Relaxed surfaces of NiWP2 (P63/mmc)

Miller indices refer to the conventional cell with roughly a = 3.3 Å, c = 11.2 Å. A slab's termination, or an adsorbate's site, needn't be the most stable one. Unless it was free, the lattice is the bulk crystal's, which may come from another functional.

A (10-14) slab (10 Ni, 20 P and 10 W atoms), relaxed in r2SCAN:
40
Lattice="3.3307 0 0 0 16.0616 0 0 0 23.6337" pbc="T T F"
P 1.665 0.113 7.358
P 0 4.264 7.465
Ni 1.665 5.779 7.841
P 0 7.491 7.903
P 1.665 11.619 7.866
W 0 1.819 8.012
W 0 9.882 7.973
Ni 1.665 13.892 8.024
P 0 14.217 9.391
P 1.665 2.353 9.637
Ni 0 3.959 9.775
W 1.665 7.898 9.793
Ni 0 11.986 9.802
W 1.665 15.969 9.849
P 1.665 5.485 10.014
P 0 9.714 10.26
P 1.665 12.097 11.372
P 0 0.237 11.624
Ni 1.665 1.815 11.817
W 0 5.845 11.794
Ni 1.665 9.845 11.817
W 0 13.845 11.839
P 0 3.392 12.01
P 1.665 7.594 12.262
P 0 9.977 13.374
P 1.665 14.206 13.62
W 1.665 3.722 13.784
Ni 0 7.705 13.832
W 1.665 11.792 13.84
Ni 0 15.732 13.859
P 1.665 1.276 13.996
P 0 5.474 14.242
W 0 1.81 15.621
Ni 1.665 5.799 15.61
W 0 9.808 15.661
P 0 12.2 15.73
P 1.665 8.072 15.767
Ni 1.665 13.912 15.792
P 0 15.427 16.169
P 1.665 3.516 16.276

A (10-14) slab with C added as an adsorbate (1 C, 20 Ni, 40 P and 20 W atoms), relaxed in r2SCAN with the first 44 atoms held:
81
Lattice="6.6614 0 0 0 16.0616 0 0 0 23.6337" pbc="T T F"
P 1.665 0.113 6.108
P 4.996 0.113 6.108
P 0 4.264 6.215
P 3.331 4.264 6.215
Ni 1.665 5.779 6.591
Ni 4.996 5.779 6.591
P 1.665 11.619 6.616
P 4.996 11.619 6.616
P 0 7.491 6.653
P 3.331 7.491 6.653
W 0 9.882 6.723
W 3.331 9.882 6.723
W 0 1.819 6.762
W 3.331 1.819 6.762
Ni 1.665 13.892 6.774
Ni 4.996 13.892 6.774
P 0 14.217 8.141
P 3.331 14.217 8.141
P 1.665 2.353 8.387
P 4.996 2.353 8.387
Ni 0 3.959 8.525
Ni 3.331 3.959 8.525
W 1.665 7.898 8.543
W 4.996 7.898 8.543
Ni 0 11.986 8.552
Ni 3.331 11.986 8.552
W 1.665 15.969 8.599
W 4.996 15.969 8.599
P 1.665 5.485 8.764
P 4.996 5.485 8.764
P 0 9.714 9.01
P 3.331 9.714 9.01
P 1.665 12.097 10.122
P 4.996 12.097 10.122
P 0 0.237 10.374
P 3.331 0.237 10.374
W 0 5.845 10.544
W 3.331 5.845 10.544
Ni 1.665 1.815 10.567
Ni 4.996 1.815 10.567
Ni 1.665 9.845 10.567
Ni 4.996 9.845 10.567
W 0 13.845 10.589
W 3.331 13.845 10.589
P 0.002 3.394 10.771
P 3.329 3.394 10.771
P 1.665 7.586 10.998
P 4.996 7.598 11.024
P 3.333 10.013 12.135
P 6.659 10.013 12.135
P 1.665 14.2 12.382
P 4.996 14.214 12.369
W 1.665 3.713 12.549
W 4.996 3.716 12.544
Ni 0.069 7.741 12.591
Ni 3.262 7.741 12.591
W 1.665 11.79 12.603
W 4.996 11.799 12.583
Ni 0.003 15.727 12.595
Ni 3.328 15.727 12.595
P 1.665 1.268 12.743
P 4.996 1.271 12.744
P 3.332 5.47 13.006
P 6.66 5.47 13.006
W 0.001 1.766 14.377
W 3.33 1.766 14.377
Ni 1.665 5.655 14.423
Ni 4.996 5.703 14.413
P 1.665 7.884 14.376
W 3.479 9.756 14.441
W 6.513 9.756 14.441
P 3.368 12.179 14.485
P 6.624 12.179 14.485
Ni 4.996 13.883 14.541
Ni 1.665 13.875 14.554
P 4.996 7.923 14.689
P 0.003 15.394 14.908
P 3.328 15.394 14.908
P 4.996 3.456 15.043
P 1.665 3.45 15.064
C 1.665 9.523 15.216

A (10-14) slab with O added as an adsorbate (20 Ni, 1 O, 40 P and 20 W atoms), relaxed in r2SCAN with the first 44 atoms held:
81
Lattice="6.6614 0 0 0 16.0616 0 0 0 23.6337" pbc="T T F"
P 1.665 0.113 6.108
P 4.996 0.113 6.108
P 0 4.264 6.215
P 3.331 4.264 6.215
Ni 1.665 5.779 6.591
Ni 4.996 5.779 6.591
P 1.665 11.619 6.616
P 4.996 11.619 6.616
P 0 7.491 6.653
P 3.331 7.491 6.653
W 0 9.882 6.723
W 3.331 9.882 6.723
W 0 1.819 6.762
W 3.331 1.819 6.762
Ni 1.665 13.892 6.774
Ni 4.996 13.892 6.774
P 0 14.217 8.141
P 3.331 14.217 8.141
P 1.665 2.353 8.387
P 4.996 2.353 8.387
Ni 0 3.959 8.525
Ni 3.331 3.959 8.525
W 1.665 7.898 8.543
W 4.996 7.898 8.543
Ni 0 11.986 8.552
Ni 3.331 11.986 8.552
W 1.665 15.969 8.599
W 4.996 15.969 8.599
P 1.665 5.485 8.764
P 4.996 5.485 8.764
P 0 9.714 9.01
P 3.331 9.714 9.01
P 1.665 12.097 10.122
P 4.996 12.097 10.122
P 0 0.237 10.374
P 3.331 0.237 10.374
W 0 5.845 10.544
W 3.331 5.845 10.544
Ni 1.665 1.815 10.567
Ni 4.996 1.815 10.567
Ni 1.665 9.845 10.567
Ni 4.996 9.845 10.567
W 0 13.845 10.589
W 3.331 13.845 10.589
P 0.004 3.398 10.77
P 3.326 3.398 10.77
P 1.665 7.591 11.029
P 4.996 7.597 11.002
P 0.006 10.002 12.137
P 3.325 10.002 12.137
P 1.665 14.197 12.372
P 4.996 14.209 12.361
W 1.665 3.706 12.545
W 4.996 3.728 12.54
Ni 3.37 7.749 12.582
Ni 6.623 7.749 12.582
W 1.665 11.79 12.594
W 4.996 11.779 12.589
Ni 0.003 15.727 12.602
Ni 3.328 15.727 12.602
P 1.665 1.266 12.744
P 4.996 1.279 12.738
P 0 5.479 13.002
P 3.331 5.479 13.002
P 1.665 7.77 14.185
W 3.336 1.776 14.373
W 6.656 1.776 14.373
Ni 1.665 5.596 14.432
Ni 4.996 5.833 14.366
W 0.201 9.785 14.499
W 3.129 9.785 14.499
P 3.348 12.199 14.453
P 6.644 12.199 14.453
Ni 1.665 13.897 14.542
Ni 4.996 13.922 14.519
P 4.996 8.147 14.559
P 0.003 15.42 14.921
P 3.328 15.42 14.921
P 4.996 3.492 15.028
P 1.665 3.425 15.069
O 1.665 9.997 15.752

A (10-14) slab with O added as an adsorbate (20 Ni, 1 O, 40 P and 20 W atoms), relaxed in r2SCAN with the first 44 atoms held:
81
Lattice="6.6614 0 0 0 16.0616 0 0 0 23.6337" pbc="T T F"
P 1.665 0.113 6.108
P 4.996 0.113 6.108
P 0 4.264 6.215
P 3.331 4.264 6.215
Ni 1.665 5.779 6.591
Ni 4.996 5.779 6.591
P 1.665 11.619 6.616
P 4.996 11.619 6.616
P 0 7.491 6.653
P 3.331 7.491 6.653
W 0 9.882 6.723
W 3.331 9.882 6.723
W 0 1.819 6.762
W 3.331 1.819 6.762
Ni 1.665 13.892 6.774
Ni 4.996 13.892 6.774
P 0 14.217 8.141
P 3.331 14.217 8.141
P 1.665 2.353 8.387
P 4.996 2.353 8.387
Ni 0 3.959 8.525
Ni 3.331 3.959 8.525
W 1.665 7.898 8.543
W 4.996 7.898 8.543
Ni 0 11.986 8.552
Ni 3.331 11.986 8.552
W 1.665 15.969 8.599
W 4.996 15.969 8.599
P 1.665 5.485 8.764
P 4.996 5.485 8.764
P 0 9.714 9.01
P 3.331 9.714 9.01
P 1.665 12.097 10.122
P 4.996 12.097 10.122
P 0 0.237 10.374
P 3.331 0.237 10.374
W 0 5.845 10.544
W 3.331 5.845 10.544
Ni 1.665 1.815 10.567
Ni 4.996 1.815 10.567
Ni 1.665 9.845 10.567
Ni 4.996 9.845 10.567
W 0 13.845 10.589
W 3.331 13.845 10.589
P 0 3.393 10.773
P 3.331 3.393 10.762
P 1.655 7.592 11.02
P 5.006 7.592 11.02
P 0 9.974 12.12
P 3.331 9.973 12.113
P 1.663 14.19 12.377
P 4.998 14.19 12.377
W 1.674 3.711 12.542
W 4.988 3.711 12.542
Ni 3.331 7.704 12.55
W 1.652 11.764 12.591
W 5.009 11.764 12.591
Ni 0 15.725 12.598
Ni 3.331 15.724 12.602
P 1.665 1.267 12.743
P 4.996 1.267 12.743
Ni 0 7.763 12.709
P 0 5.46 12.973
P 3.331 5.476 13.006
W 0 1.783 14.369
W 3.331 1.786 14.371
Ni 1.649 5.743 14.382
Ni 5.012 5.743 14.382
P 1.741 7.993 14.438
P 4.921 7.993 14.438
W 3.331 9.758 14.379
P 0 12.202 14.425
P 3.331 12.173 14.484
Ni 1.684 13.892 14.553
Ni 4.977 13.892 14.553
W 0 9.779 14.754
P 0 15.406 14.907
P 3.331 15.417 14.915
P 1.66 3.483 15.039
P 5.002 3.483 15.039
O 0 9.757 16.462

A (10-14) slab (20 Ni, 40 P and 20 W atoms), relaxed in r2SCAN with the first 44 atoms held:
80
Lattice="6.6614 0 0 0 16.0616 0 0 0 23.6337" pbc="T T F"
P 1.665 0.113 6.108
P 4.996 0.113 6.108
P 0 4.264 6.215
P 3.331 4.264 6.215
Ni 1.665 5.779 6.591
Ni 4.996 5.779 6.591
P 1.665 11.619 6.616
P 4.996 11.619 6.616
P 0 7.491 6.653
P 3.331 7.491 6.653
W 0 9.882 6.723
W 3.331 9.882 6.723
W 0 1.819 6.762
W 3.331 1.819 6.762
Ni 1.665 13.892 6.774
Ni 4.996 13.892 6.774
P 0 14.217 8.141
P 3.331 14.217 8.141
P 1.665 2.353 8.387
P 4.996 2.353 8.387
Ni 0 3.959 8.525
Ni 3.331 3.959 8.525
W 1.665 7.898 8.543
W 4.996 7.898 8.543
Ni 0 11.986 8.552
Ni 3.331 11.986 8.552
W 1.665 15.969 8.599
W 4.996 15.969 8.599
P 1.665 5.485 8.764
P 4.996 5.485 8.764
P 0 9.714 9.01
P 3.331 9.714 9.01
P 1.665 12.097 10.122
P 4.996 12.097 10.122
P 0 0.237 10.374
P 3.331 0.237 10.374
W 0 5.845 10.544
W 3.331 5.845 10.544
Ni 1.665 1.815 10.567
Ni 4.996 1.815 10.567
Ni 1.665 9.845 10.567
Ni 4.996 9.845 10.567
W 0 13.845 10.589
W 3.331 13.845 10.589
P 0 3.394 10.762
P 3.331 3.394 10.762
P 1.665 7.6 11.037
P 4.996 7.583 10.987
P 0.006 9.98 12.115
P 3.325 9.98 12.115
P 1.665 14.198 12.377
P 4.996 14.201 12.373
W 1.665 3.729 12.531
W 4.996 3.724 12.537
Ni 3.416 7.709 12.582
Ni 6.576 7.709 12.582
W 1.665 11.784 12.589
W 4.996 11.784 12.6
Ni 0.004 15.727 12.609
Ni 3.327 15.727 12.609
P 1.665 1.281 12.747
P 4.996 1.273 12.743
P 3.332 5.479 13.001
P 6.661 5.479 13.001
W 3.335 1.798 14.374
W 6.657 1.798 14.374
Ni 1.665 5.722 14.395
Ni 4.996 5.83 14.358
P 4.996 8.133 14.441
W 0.24 9.782 14.391
W 3.091 9.782 14.391
P 0.013 12.169 14.494
P 3.318 12.169 14.494
Ni 4.996 13.91 14.547
Ni 1.665 13.908 14.559
P 1.665 7.916 14.74
P 3.333 15.426 14.922
P 6.659 15.426 14.922
P 1.665 3.488 15.029
P 4.996 3.511 15.024
